Relaxed structures: P63/mmc GaSe(0001) on R-3c Ba3W2O9(11-23)

10 cells of GaSe(0001) on 1 of Ba3W2O9(11-23), with [11-20] along [01-1-1]; the film is strained by +2.9% and −4.9% in the plane and +0.6% along its normal. The learned potential PET-MAD placed the film on the substrate, for up to three pairs of terminations. DFT then relaxed up to 6 Å on each side of the interface, with the rest of the substrate held and the rest of the film rigid, and the same atoms of each slab alone.

The interface (36 Ba, 60 Ga, 108 O, 60 Se and 24 W atoms), relaxed in r2SCAN+rVV10:
288
Lattice="7.4355 0 0 -0.5753 16.0933 0 0 0 60.48" pbc="T T F"
O 3.877 14.626 7.82
O 1.088 14.012 8.691
W 2.544 15.011 8.921
O 2.795 0.661 9.037
O 3.672 3.433 9.101
O 4.86 6.156 9.295
Ba 5.936 13.717 9.36
O -0.318 11.528 9.52
O 4.727 10.418 9.918
Ba 1.237 2.838 10.23
W 4.267 4.713 10.173
O 0.395 9.067 10.246
O 7.195 0.211 10.302
O 2.369 5.433 10.404
Ba 3.358 8.235 10.484
O 3.258 14.51 10.494
W 6.401 10.197 10.639
O 5.875 3.955 10.688
Ba 1.838 12.053 10.852
Ba 4.689 1.318 10.989
Ba 7 6.663 11.024
O 5.688 8.723 11.7
O 3.372 3.56 11.824
O 0.39 14.213 11.827
O 2.017 0.727 11.938
O 4.351 5.903 11.951
W -0.159 15.944 11.952
O 6.909 11.175 12.094
O 0.88 4.427 12.461
W 2.47 5.317 12.47
O 1.944 7.062 12.54
O 6.988 1.618 12.637
O 2.905 9.931 12.566
O 4.106 12.485 12.644
O 5.44 15.367 12.606
Ba 5.589 3.981 13.593
O 4.508 1.24 13.688
W 3.611 11.142 13.732
O 6.708 6.639 13.775
Ba 0.4 9.363 13.755
O 1.713 11.994 13.841
Ba 2.697 14.683 13.756
Ba 6.447 13.122 14.087
O 0.011 15.846 14.053
W 6.114 0.565 14.209
Ba 1.824 2.372 14.237
O 3.057 5.018 14.16
Ba 4.181 7.733 14.281
O 5.177 10.406 14.26
O 6.742 1.835 15.335
O 2.722 10.131 15.324
O 3.723 12.479 15.324
O 5.044 15.319 15.326
O 0.4 4.629 15.434
W -0.087 6.376 15.449
O 1.504 7.246 15.425
O 0.222 11.036 15.932
W 1.813 11.905 15.908
O 1.326 13.652 15.923
O 2.994 0.354 16.022
O 4.117 2.962 16.031
O 5.439 5.803 16.033
O 6.44 8.151 16.033
Ba 2.722 5.148 17.109
O 3.939 7.838 17.078
Ba 4.986 10.553 17.076
Ba -0.118 15.929 17.109
W 3.63 1.622 17.152
O 1.721 2.436 17.239
O 6.137 13.223 17.177
O 0.005 6.337 17.524
W 5.531 7.151 17.611
O 2.449 11.643 17.586
O 5.222 0.935 17.685
Ba 6.439 3.625 17.654
Ba 1.269 8.937 17.654
Ba 3.6 14.313 17.687
O 2.722 0.622 18.73
O 3.723 2.97 18.73
O 5.044 5.811 18.732
O 6.167 8.419 18.741
O -0.176 11.214 18.84
O 0.929 13.831 18.831
W 6.773 12.961 18.855
O 0.222 1.527 19.338
W 1.813 2.397 19.314
O 1.326 4.144 19.329
O 2.419 6.938 19.428
O 3.542 9.547 19.437
O 4.863 12.387 19.439
O 5.864 14.736 19.439
Ba 4.986 1.044 20.482
Ba -0.118 6.42 20.515
Ba 2.147 11.733 20.515
O 3.364 14.422 20.483
O 6.137 3.715 20.583
W 3.055 8.206 20.558
O 1.145 9.021 20.645
O 6.865 12.921 20.93
O 2.449 2.134 20.992
W 4.956 13.736 21.017
Ba 3.6 4.805 21.093
O 4.647 7.519 21.091
Ba 5.864 10.209 21.06
Ba 0.693 15.522 21.06
O 2.147 7.206 22.136
O 3.148 9.555 22.136
O 4.469 12.395 22.138
O 5.592 15.004 22.147
O 7.26 1.705 22.246
O 0.929 4.322 22.237
W 6.773 3.452 22.261
O 7.082 8.111 22.744
W 1.238 8.981 22.72
O 0.751 10.728 22.735
O 3.542 0.038 22.843
O 4.863 2.879 22.845
O 5.864 5.227 22.845
O 1.844 13.523 22.834
O 3.382 4.97 23.894
Ba 4.421 7.637 23.884
Ba 6.757 12.994 23.918
Ba 2.142 2.201 23.969
O 5.524 10.36 24.008
W 2.488 14.786 23.953
O 0.573 15.588 24.083
O 6.863 3.395 24.343
W 4.942 4.225 24.421
O 1.871 8.707 24.4
Ba 5.885 0.687 24.468
Ba 0.694 6.008 24.456
O 4.085 14.093 24.472
Ba 2.99 11.379 24.565
O 4.442 2.898 25.528
O 1.601 13.737 25.526
O 2.583 16.083 25.547
O 5.619 5.472 25.557
O 6.621 8.316 25.603
W 6.123 10.064 25.693
O 0.29 10.926 25.709
O 1.827 4.065 26.074
O 4.234 9.477 26.234
O 6.56 14.627 26.195
W 0.72 15.501 26.174
O 0.792 1.154 26.253
O 5.245 11.804 26.366
O 3.01 6.726 26.653
Ba 1.563 8.742 27.172
Ba 3.872 14.026 27.173
O 5.481 0.792 27.303
Ba 6.729 3.509 27.302
W 2.254 5.152 27.439
O 0.621 6.207 27.464
O 2.748 11.422 27.499
Ba 5.322 7.145 27.746
O 6.233 9.89 27.762
O 1.364 15.181 27.832
O 3.954 4.687 28.034
W 4.342 10.634 28.001
Ba -0.07 12.563 27.99
Ba 2.763 1.874 28.251
O 1.472 4.126 28.753
O 3.743 9.221 28.916
W 6.094 0.461 28.95
O 5.756 14.785 29.007
O 0.085 1.522 29.122
O 4.978 11.882 29.099
O 4.659 1.042 29.837
Se 3.24 6.558 31.73
Se 2.689 0.108 31.796
Se 1.128 3.333 31.766
Se 4.853 3.353 31.766
Se 6.948 6.561 31.753
Se 1.623 9.777 31.752
Se 5.358 9.771 31.751
Se 0.027 12.996 31.767
Se 3.727 13.004 31.752
Se 6.474 0.103 31.953
Ga 2.951 2.268 32.949
Ga 1.355 5.473 32.917
Ga 5.053 5.48 32.939
Ga -0.265 8.705 32.945
Ga 3.464 8.694 32.913
Ga 1.859 11.914 32.94
Ga 5.552 11.909 32.915
Ga 6.681 2.31 32.972
Ga 0.309 15.102 33.011
Ga 3.93 15.111 32.965
Ga 2.946 2.262 35.376
Ga 6.661 2.271 35.386
Ga 1.34 5.484 35.362
Ga 5.057 5.487 35.373
Ga -0.261 8.698 35.376
Ga 3.452 8.698 35.36
Ga 1.851 11.916 35.374
Ga 5.568 11.921 35.361
Ga 0.261 15.124 35.41
Ga 3.962 15.134 35.384
Se 2.717 0.122 36.548
Se 6.435 0.122 36.548
Se 1.115 3.341 36.548
Se 4.833 3.341 36.548
Se 3.231 6.559 36.548
Se 6.948 6.559 36.548
Se 1.628 9.778 36.548
Se 5.346 9.778 36.548
Se 0.026 12.996 36.548
Se 3.744 12.996 36.548
Se 2.959 2.263 39.829
Se 6.677 2.263 39.829
Se 1.357 5.481 39.829
Se 5.075 5.481 39.829
Se -0.245 8.7 39.829
Se 3.473 8.7 39.829
Se 1.871 11.919 39.829
Se 5.588 11.919 39.829
Se 0.268 15.137 39.829
Se 3.986 15.137 39.829
Ga 2.739 0.122 41.004
Ga 6.456 0.122 41.004
Ga 1.136 3.341 41.004
Ga 4.854 3.341 41.004
Ga 3.252 6.56 41.004
Ga 6.97 6.56 41.004
Ga 1.65 9.778 41.004
Ga 5.367 9.778 41.004
Ga 0.048 12.997 41.004
Ga 3.765 12.997 41.004
Ga 2.738 0.123 43.436
Ga 6.456 0.123 43.436
Ga 1.136 3.341 43.436
Ga 4.853 3.341 43.436
Ga 3.251 6.56 43.436
Ga 6.969 6.56 43.436
Ga 1.649 9.779 43.436
Ga 5.367 9.779 43.436
Ga 0.047 12.997 43.436
Ga 3.765 12.997 43.436
Se 2.959 2.263 44.611
Se 6.677 2.263 44.611
Se 1.357 5.481 44.611
Se 5.074 5.481 44.611
Se -0.245 8.7 44.611
Se 3.472 8.7 44.611
Se 1.87 11.918 44.611
Se 5.588 11.918 44.611
Se 0.268 15.137 44.611
Se 3.986 15.137 44.611
Se 2.717 0.126 47.895
Se 6.435 0.126 47.895
Se 1.115 3.344 47.895
Se 4.833 3.344 47.895
Se 3.231 6.563 47.895
Se 6.949 6.563 47.895
Se 1.629 9.781 47.895
Se 5.346 9.781 47.895
Se 0.026 13 47.895
Se 3.744 13 47.895
Ga 2.942 2.265 49.069
Ga 6.66 2.265 49.069
Ga 1.34 5.484 49.069
Ga 5.058 5.484 49.069
Ga -0.262 8.702 49.069
Ga 3.456 8.702 49.069
Ga 1.854 11.921 49.069
Ga 5.572 11.921 49.069
Ga 0.252 15.14 49.069
Ga 3.969 15.14 49.069
Ga 2.938 2.268 51.506
Ga 6.656 2.268 51.506
Ga 1.336 5.486 51.506
Ga 5.054 5.486 51.506
Ga -0.266 8.705 51.506
Ga 3.452 8.705 51.506
Ga 1.85 11.924 51.506
Ga 5.567 11.924 51.506
Ga 0.247 15.142 51.506
Ga 3.965 15.142 51.506
Se 2.717 0.129 52.682
Se 6.434 0.129 52.682
Se 1.115 3.348 52.682
Se 4.832 3.348 52.682
Se 3.23 6.566 52.682
Se 6.948 6.566 52.682
Se 1.628 9.785 52.682
Se 5.346 9.785 52.682
Se 0.026 13.004 52.682
Se 3.744 13.004 52.682

The strained slab of P63/mmc GaSe(0001) alone (60 Ga and 60 Se atoms), relaxed in r2SCAN+rVV10:
120
Lattice="7.4355 0 0 -0.5753 16.0933 0 0 0 34.56" pbc="T T F"
Se 2.712 0.13 6.819
Se 6.43 0.13 6.82
Se 1.11 3.348 6.819
Se 4.828 3.347 6.819
Se 3.226 6.567 6.821
Se 6.943 6.567 6.82
Se 1.623 9.788 6.821
Se 5.342 9.786 6.819
Se 0.023 13.006 6.819
Se 3.742 13.005 6.82
Ga 2.933 2.269 7.997
Ga 6.652 2.268 7.996
Ga 1.332 5.487 7.996
Ga 5.05 5.486 7.996
Ga -0.27 8.706 7.995
Ga 3.448 8.707 7.996
Ga 1.847 11.927 7.996
Ga 5.566 11.925 7.996
Ga 0.243 15.144 7.995
Ga 3.961 15.143 7.996
Ga 2.939 2.267 10.434
Ga 6.656 2.267 10.433
Ga 1.337 5.485 10.433
Ga 5.054 5.485 10.433
Ga -0.266 8.704 10.433
Ga 3.452 8.704 10.434
Ga 1.85 11.923 10.433
Ga 5.567 11.923 10.432
Ga 0.248 15.142 10.433
Ga 3.965 15.142 10.433
Se 2.714 0.128 11.608
Se 6.431 0.128 11.608
Se 1.112 3.347 11.608
Se 4.829 3.347 11.608
Se 3.227 6.565 11.608
Se 6.945 6.565 11.608
Se 1.625 9.784 11.608
Se 5.343 9.784 11.608
Se 0.023 13.002 11.608
Se 3.741 13.002 11.608
Se 2.956 2.269 14.888
Se 6.674 2.269 14.888
Se 1.354 5.487 14.888
Se 5.071 5.487 14.888
Se -0.248 8.706 14.888
Se 3.469 8.706 14.888
Se 1.867 11.925 14.888
Se 5.585 11.925 14.888
Se 0.265 15.143 14.888
Se 3.983 15.143 14.888
Ga 2.735 0.129 16.063
Ga 6.453 0.129 16.063
Ga 1.133 3.347 16.063
Ga 4.851 3.347 16.063
Ga 3.249 6.566 16.063
Ga 6.966 6.566 16.063
Ga 1.646 9.784 16.063
Ga 5.364 9.784 16.063
Ga 0.044 13.003 16.063
Ga 3.762 13.003 16.063
Ga 2.734 0.129 18.496
Ga 6.452 0.129 18.496
Ga 1.132 3.347 18.496
Ga 4.85 3.347 18.496
Ga 3.248 6.566 18.496
Ga 6.966 6.566 18.496
Ga 1.646 9.785 18.496
Ga 5.364 9.785 18.496
Ga 0.044 13.003 18.496
Ga 3.761 13.003 18.496
Se 2.955 2.268 19.67
Se 6.673 2.268 19.67
Se 1.353 5.487 19.67
Se 5.071 5.487 19.67
Se -0.249 8.706 19.67
Se 3.469 8.706 19.67
Se 1.867 11.924 19.67
Se 5.585 11.924 19.67
Se 0.265 15.143 19.67
Se 3.982 15.143 19.67
Se 2.714 0.132 22.954
Se 6.432 0.132 22.954
Se 1.112 3.35 22.954
Se 4.83 3.35 22.954
Se 3.227 6.569 22.954
Se 6.945 6.569 22.954
Se 1.625 9.787 22.954
Se 5.343 9.787 22.954
Se 0.023 13.006 22.954
Se 3.741 13.006 22.954
Ga 2.939 2.271 24.128
Ga 6.657 2.271 24.128
Ga 1.337 5.49 24.128
Ga 5.055 5.49 24.128
Ga -0.265 8.708 24.128
Ga 3.453 8.708 24.128
Ga 1.85 11.927 24.128
Ga 5.568 11.927 24.128
Ga 0.248 15.146 24.128
Ga 3.966 15.146 24.128
Ga 2.935 2.274 26.565
Ga 6.653 2.274 26.565
Ga 1.333 5.492 26.565
Ga 5.05 5.492 26.565
Ga -0.27 8.711 26.565
Ga 3.448 8.711 26.565
Ga 1.846 11.93 26.565
Ga 5.564 11.93 26.565
Ga 0.244 15.148 26.565
Ga 3.962 15.148 26.565
Se 2.713 0.135 27.741
Se 6.431 0.135 27.741
Se 1.111 3.354 27.741
Se 4.829 3.354 27.741
Se 3.227 6.572 27.741
Se 6.945 6.572 27.741
Se 1.625 9.791 27.741
Se 5.342 9.791 27.741
Se 0.022 13.01 27.741
Se 3.74 13.01 27.741
